Relaxed structures from a DFT study of C2H2 adsorbed on fluorinated α-Al2O3(0001), with 15.3 bridging F per nm²

They can include metastable forms and reference structures, such as a clean host or a free molecule. Learned potentials proposed many of the starting structures, and made any amorphous part.

A slab (Al42C2F42H2O42), relaxed in r2SCAN+rVV10 with the first 28 atoms held:
130
Lattice="12.5758 0 0 -6.2879 10.891 0 0 0 27" pbc="T T F"
F 10.91 0.639 5
F 1.387 1.123 5.001
F 3.873 1.349 5.001
F 6.419 2.195 5.001
F 9.472 2.679 5
F -0.618 2.905 5
F 1.928 3.751 5
F 4.981 4.235 5
F 7.466 4.461 5
F -2.563 5.307 5
F 0.489 5.791 5
F 2.975 6.017 5
F 5.521 6.863 5
F -4.002 7.347 5
F -1.516 7.573 5
F 1.03 8.419 5.001
F 4.082 8.903 5
F 6.568 9.129 5
F -3.462 9.975 5
F -0.409 10.459 5
F 2.077 10.684 5
Al 5.391 1.038 5.824
Al 0.899 2.593 5.824
Al 8.984 4.149 5.824
Al 4.492 5.705 5.824
Al 0.001 7.261 5.824
Al -4.49 8.817 5.824
Al 3.594 10.373 5.824
Al 2.696 0.519 6.153
Al 10.78 2.074 6.152
Al 6.288 3.631 6.153
Al 1.798 5.186 6.152
Al -2.694 6.742 6.152
Al 5.391 8.298 6.152
Al 0.899 9.854 6.152
O 4.28 0.076 7.066
O 6.778 0.556 7.066
O 9.605 0.924 7.066
O -0.212 1.632 7.065
O 2.287 2.112 7.066
O 5.113 2.48 7.067
O 7.873 3.188 7.065
O 10.371 3.668 7.065
O 0.622 4.036 7.065
O 3.382 4.744 7.066
O 5.88 5.224 7.066
O 8.707 5.592 7.066
O -1.11 6.3 7.066
O 1.388 6.78 7.066
O 4.216 7.148 7.065
O 6.975 7.856 7.065
O -3.103 8.335 7.066
O -0.277 8.704 7.066
O 2.483 9.412 7.066
O 4.982 9.892 7.066
O -4.767 10.259 7.066
Al 0.001 0 7.88
Al 8.085 1.556 7.88
Al 3.594 3.112 7.886
Al -0.897 4.668 7.879
Al 7.187 6.224 7.88
Al 2.696 7.779 7.88
Al -1.796 9.336 7.881
Al 5.39 1.038 8.426
Al 0.9 2.593 8.425
Al 8.984 4.149 8.425
Al 4.492 5.705 8.425
Al 0.001 7.262 8.425
Al -4.491 8.816 8.425
Al 3.594 10.372 8.425
O 8.362 0.113 9.242
O 11.188 0.483 9.242
O 1.111 0.959 9.239
O 3.87 1.669 9.243
O 6.699 2.038 9.24
O 9.199 2.518 9.242
O -0.621 3.224 9.241
O 2.205 3.594 9.241
O 4.705 4.073 9.242
O 7.464 4.78 9.241
O -2.285 5.15 9.242
O 0.214 5.629 9.241
O 2.971 6.339 9.238
O 5.799 6.706 9.241
O 8.299 7.184 9.241
O -1.519 7.892 9.242
O 1.307 8.263 9.241
O 3.807 8.741 9.241
O 6.564 9.447 9.241
O -3.184 9.818 9.241
O -0.684 10.297 9.242
Al 2.695 0.519 10.161
Al 10.782 2.075 10.162
Al 6.288 3.63 10.16
Al 1.799 5.188 10.157
Al -2.694 6.743 10.162
Al 5.39 8.297 10.162
Al 0.899 9.854 10.162
Al 8.087 1.556 10.474
Al 3.593 3.112 10.488
Al -0.896 4.668 10.473
Al 7.187 6.223 10.475
Al 2.695 7.78 10.476
Al -1.797 9.337 10.476
Al -6.287 10.89 10.475
F 7.058 0.402 11.312
F 9.601 1.244 11.311
F -0.483 1.468 11.31
F 2.55 1.956 11.3
F 5.115 2.792 11.306
F 7.601 3.024 11.311
F -1.922 3.513 11.312
F 0.617 4.354 11.313
F 3.108 4.592 11.299
F 6.161 5.067 11.311
F 8.702 5.91 11.31
F -1.383 6.135 11.311
F 1.664 6.625 11.307
F 4.209 7.466 11.309
F 6.701 7.691 11.31
F -2.824 8.18 11.31
F -0.281 9.023 11.311
F 2.21 9.248 11.31
F 5.259 9.736 11.31
F -4.773 10.575 11.309
F -2.283 10.805 11.311
H 1.815 3.486 14.029
C 2.849 3.288 14.18
C 4.015 3.066 14.342
H 5.049 2.866 14.488

A slab (Al42C2F42H2O42), relaxed in r2SCAN+rVV10 with the first 28 atoms held:
130
Lattice="12.5758 0 0 -6.2879 10.891 0 0 0 27" pbc="T T F"
F 10.91 0.639 5
F 1.387 1.123 5.001
F 3.873 1.349 5.001
F 6.419 2.195 5.001
F 9.472 2.679 5
F -0.618 2.905 5
F 1.928 3.751 5
F 4.981 4.235 5
F 7.466 4.461 5
F -2.563 5.307 5
F 0.489 5.791 5
F 2.975 6.017 5
F 5.521 6.863 5
F -4.002 7.347 5
F -1.516 7.573 5
F 1.03 8.419 5.001
F 4.082 8.903 5
F 6.568 9.129 5
F -3.462 9.975 5
F -0.409 10.459 5
F 2.077 10.684 5
Al 5.391 1.038 5.824
Al 0.899 2.593 5.824
Al 8.984 4.149 5.824
Al 4.492 5.705 5.824
Al 0.001 7.261 5.824
Al -4.49 8.817 5.824
Al 3.594 10.373 5.824
Al 2.696 0.519 6.153
Al 10.78 2.075 6.152
Al 6.288 3.631 6.153
Al 1.798 5.186 6.152
Al -2.694 6.742 6.152
Al 5.391 8.298 6.152
Al 0.899 9.854 6.152
O 4.28 0.076 7.066
O 6.778 0.556 7.065
O 9.605 0.924 7.066
O -0.212 1.632 7.065
O 2.287 2.112 7.066
O 5.113 2.48 7.067
O 7.873 3.188 7.066
O 10.372 3.668 7.066
O 0.622 4.036 7.065
O 3.382 4.744 7.066
O 5.88 5.224 7.066
O 8.707 5.591 7.066
O -1.11 6.3 7.066
O 1.388 6.78 7.066
O 4.215 7.148 7.065
O 6.975 7.855 7.066
O -3.103 8.335 7.066
O -0.276 8.703 7.066
O 2.483 9.412 7.066
O 4.982 9.892 7.066
O -4.768 10.259 7.066
Al 0.001 0 7.88
Al 8.085 1.556 7.88
Al 3.594 3.112 7.886
Al -0.897 4.668 7.879
Al 7.187 6.224 7.88
Al 2.696 7.779 7.88
Al -1.796 9.336 7.881
Al 5.39 1.038 8.426
Al 0.9 2.593 8.425
Al 8.984 4.149 8.425
Al 4.492 5.704 8.426
Al 0.001 7.262 8.425
Al -4.491 8.816 8.425
Al 3.594 10.372 8.425
O 8.362 0.113 9.242
O 11.188 0.482 9.242
O 1.111 0.959 9.239
O 3.871 1.669 9.243
O 6.699 2.038 9.24
O 9.198 2.518 9.242
O -0.62 3.224 9.242
O 2.205 3.594 9.242
O 4.705 4.073 9.243
O 7.464 4.78 9.241
O -2.285 5.15 9.242
O 0.214 5.628 9.242
O 2.971 6.339 9.239
O 5.799 6.705 9.242
O 8.299 7.184 9.242
O -1.519 7.892 9.242
O 1.307 8.263 9.241
O 3.807 8.741 9.242
O 6.564 9.447 9.241
O -3.184 9.817 9.241
O -0.684 10.297 9.242
Al 2.695 0.519 10.161
Al 10.781 2.074 10.162
Al 6.289 3.63 10.159
Al 1.799 5.188 10.158
Al -2.694 6.743 10.163
Al 5.39 8.297 10.163
Al 0.899 9.854 10.162
Al 8.086 1.556 10.474
Al 3.594 3.112 10.489
Al -0.897 4.668 10.474
Al 7.186 6.223 10.476
Al 2.695 7.78 10.476
Al -1.797 9.337 10.477
Al -6.287 10.889 10.475
F 7.058 0.403 11.311
F 9.601 1.244 11.311
F -0.484 1.468 11.311
F 2.55 1.956 11.3
F 5.117 2.791 11.304
F 7.601 3.024 11.311
F -1.923 3.513 11.312
F 0.617 4.354 11.314
F 3.109 4.592 11.3
F 6.16 5.066 11.312
F 8.702 5.91 11.311
F -1.383 6.135 11.311
F 1.663 6.626 11.307
F 4.209 7.466 11.31
F 6.701 7.691 11.311
F -2.824 8.18 11.311
F -0.282 9.024 11.311
F 2.209 9.248 11.311
F 5.26 9.736 11.31
F -4.773 10.575 11.309
F -2.283 10.806 11.31
H 1.823 3.328 13.988
C 2.869 3.211 14.143
C 4.049 3.081 14.303
H 5.096 2.966 14.444

A slab (Al42C2F42H2O42), relaxed in r2SCAN+rVV10 with the first 28 atoms held:
130
Lattice="12.5758 0 0 -6.2879 10.891 0 0 0 27" pbc="T T F"
F 10.91 0.639 5
F 1.387 1.123 5.001
F 3.873 1.349 5.001
F 6.419 2.195 5.001
F 9.472 2.679 5
F -0.618 2.905 5
F 1.928 3.751 5
F 4.981 4.235 5
F 7.466 4.461 5
F -2.563 5.307 5
F 0.489 5.791 5
F 2.975 6.017 5
F 5.521 6.863 5
F -4.002 7.347 5
F -1.516 7.573 5
F 1.03 8.419 5.001
F 4.082 8.903 5
F 6.568 9.129 5
F -3.462 9.975 5
F -0.409 10.459 5
F 2.077 10.684 5
Al 5.391 1.038 5.824
Al 0.899 2.593 5.824
Al 8.984 4.149 5.824
Al 4.492 5.705 5.824
Al 0.001 7.261 5.824
Al -4.49 8.817 5.824
Al 3.594 10.373 5.824
Al 2.696 0.519 6.153
Al 10.78 2.075 6.152
Al 6.288 3.631 6.153
Al 1.798 5.186 6.152
Al -2.694 6.742 6.152
Al 5.391 8.298 6.152
Al 0.899 9.854 6.153
O 4.28 0.076 7.066
O 6.778 0.556 7.065
O 9.605 0.924 7.066
O -0.212 1.632 7.066
O 2.287 2.112 7.067
O 5.113 2.48 7.067
O 7.873 3.188 7.066
O 10.372 3.668 7.066
O 0.622 4.036 7.065
O 3.382 4.744 7.066
O 5.88 5.224 7.066
O 8.707 5.592 7.066
O -1.11 6.3 7.066
O 1.388 6.78 7.066
O 4.215 7.148 7.065
O 6.975 7.856 7.066
O -3.103 8.335 7.066
O -0.277 8.704 7.066
O 2.483 9.412 7.066
O 4.982 9.892 7.066
O -4.768 10.259 7.066
Al 0.001 0 7.88
Al 8.085 1.556 7.88
Al 3.594 3.112 7.886
Al -0.897 4.668 7.88
Al 7.187 6.224 7.88
Al 2.696 7.779 7.88
Al -1.796 9.336 7.881
Al 5.39 1.038 8.426
Al 0.9 2.593 8.425
Al 8.984 4.149 8.425
Al 4.492 5.705 8.426
Al 0.001 7.262 8.425
Al -4.491 8.816 8.425
Al 3.594 10.372 8.425
O 8.362 0.113 9.242
O 11.188 0.483 9.242
O 1.111 0.959 9.239
O 3.871 1.669 9.243
O 6.7 2.038 9.24
O 9.199 2.518 9.242
O -0.62 3.224 9.242
O 2.205 3.594 9.242
O 4.706 4.073 9.243
O 7.464 4.78 9.241
O -2.285 5.15 9.242
O 0.214 5.629 9.242
O 2.971 6.339 9.239
O 5.799 6.705 9.242
O 8.299 7.184 9.242
O -1.519 7.892 9.242
O 1.307 8.263 9.241
O 3.807 8.741 9.242
O 6.564 9.447 9.241
O -3.184 9.817 9.241
O -0.684 10.297 9.242
Al 2.695 0.519 10.162
Al 10.781 2.075 10.162
Al 6.289 3.63 10.159
Al 1.799 5.188 10.159
Al -2.694 6.743 10.163
Al 5.39 8.297 10.163
Al 0.899 9.854 10.163
Al 8.087 1.556 10.474
Al 3.594 3.113 10.489
Al -0.897 4.668 10.474
Al 7.187 6.223 10.476
Al 2.695 7.78 10.476
Al -1.796 9.337 10.477
Al -6.287 10.89 10.475
F 7.058 0.403 11.311
F 9.601 1.244 11.311
F -0.484 1.468 11.312
F 2.552 1.956 11.302
F 5.117 2.791 11.303
F 7.602 3.024 11.311
F -1.923 3.513 11.312
F 0.617 4.355 11.314
F 3.11 4.593 11.299
F 6.161 5.066 11.312
F 8.702 5.91 11.311
F -1.383 6.135 11.311
F 1.663 6.626 11.307
F 4.209 7.466 11.31
F 6.701 7.691 11.311
F -2.824 8.18 11.311
F -0.282 9.024 11.312
F 2.209 9.249 11.311
F 5.26 9.736 11.311
F -4.773 10.575 11.309
F -2.283 10.805 11.31
H 1.882 3.302 14.063
C 2.938 3.235 14.169
C 4.129 3.161 14.277
H 5.186 3.096 14.369

A slab (Al42C2F42H2O42), relaxed in r2SCAN+rVV10 with the first 28 atoms held:
130
Lattice="12.5758 0 0 -6.2879 10.891 0 0 0 27" pbc="T T F"
F 10.91 0.639 5
F 1.387 1.123 5.001
F 3.873 1.349 5.001
F 6.419 2.195 5.001
F 9.472 2.679 5
F -0.618 2.905 5
F 1.928 3.751 5
F 4.981 4.235 5
F 7.466 4.461 5
F -2.563 5.307 5
F 0.489 5.791 5
F 2.975 6.017 5
F 5.521 6.863 5
F -4.002 7.347 5
F -1.516 7.573 5
F 1.03 8.419 5.001
F 4.082 8.903 5
F 6.568 9.129 5
F -3.462 9.975 5
F -0.409 10.459 5
F 2.077 10.684 5
Al 5.391 1.038 5.824
Al 0.899 2.593 5.824
Al 8.984 4.149 5.824
Al 4.492 5.705 5.824
Al 0.001 7.261 5.824
Al -4.49 8.817 5.824
Al 3.594 10.373 5.824
Al 2.696 0.519 6.153
Al 10.78 2.075 6.152
Al 6.289 3.631 6.153
Al 1.797 5.187 6.152
Al -2.694 6.742 6.152
Al 5.39 8.298 6.152
Al 0.9 9.854 6.153
O 4.28 0.076 7.066
O 6.778 0.556 7.066
O 9.605 0.924 7.065
O -0.212 1.632 7.066
O 2.287 2.112 7.066
O 5.113 2.48 7.066
O 7.873 3.188 7.066
O 10.371 3.668 7.066
O 0.622 4.035 7.065
O 3.381 4.744 7.066
O 5.88 5.224 7.065
O 8.707 5.592 7.066
O -1.11 6.3 7.065
O 1.389 6.78 7.066
O 4.215 7.147 7.066
O 6.975 7.856 7.065
O -3.102 8.336 7.066
O -0.276 8.704 7.066
O 2.484 9.411 7.067
O 4.982 9.891 7.066
O -4.767 10.259 7.066
Al 0.001 0 7.881
Al 8.086 1.556 7.881
Al 3.594 3.112 7.881
Al -0.897 4.668 7.88
Al 7.187 6.224 7.879
Al 2.696 7.779 7.886
Al -1.795 9.335 7.88
Al 5.39 1.038 8.425
Al 0.899 2.593 8.425
Al 8.984 4.149 8.425
Al 4.491 5.706 8.426
Al 0.002 7.26 8.425
Al -4.49 8.817 8.425
Al 3.594 10.372 8.426
O 8.361 0.115 9.239
O 11.188 0.482 9.242
O 1.113 0.961 9.242
O 3.87 1.669 9.242
O 6.696 2.04 9.242
O 9.197 2.518 9.242
O -0.622 3.223 9.241
O 2.206 3.594 9.241
O 4.706 4.074 9.242
O 7.464 4.78 9.242
O -2.286 5.15 9.242
O 0.212 5.627 9.239
O 2.972 6.337 9.243
O 5.801 6.706 9.24
O 8.3 7.185 9.242
O -1.519 7.892 9.242
O 1.307 8.262 9.241
O 3.807 8.741 9.243
O 6.566 9.448 9.242
O -3.184 9.818 9.242
O -0.684 10.296 9.242
Al 2.696 0.519 10.163
Al 10.779 2.074 10.163
Al 6.288 3.631 10.162
Al 1.796 5.186 10.161
Al -2.693 6.742 10.162
Al 5.39 8.298 10.16
Al 0.901 9.855 10.158
Al 0 -0.001 10.476
Al 8.085 1.557 10.476
Al 3.593 3.114 10.477
Al -0.897 4.666 10.475
Al 7.188 6.224 10.474
Al 2.695 7.78 10.489
Al -1.795 9.336 10.474
F 7.053 0.403 11.308
F 9.599 1.242 11.31
F -0.486 1.468 11.311
F 2.566 1.957 11.311
F 5.108 2.8 11.312
F 7.599 3.025 11.311
F -1.927 3.513 11.31
F 0.616 4.351 11.308
F 3.107 4.582 11.31
F 6.159 5.07 11.311
F 8.702 5.911 11.311
F -1.382 6.135 11.311
F 1.651 6.623 11.299
F 4.218 7.459 11.305
F 6.703 7.691 11.311
F -2.821 8.18 11.313
F -0.281 9.023 11.314
F 2.211 9.26 11.3
F 5.262 9.734 11.312
F -4.773 10.578 11.311
F -2.281 10.803 11.312
H 0.915 8.037 13.996
C 1.959 7.894 14.141
C 3.136 7.731 14.291
H 4.181 7.587 14.421
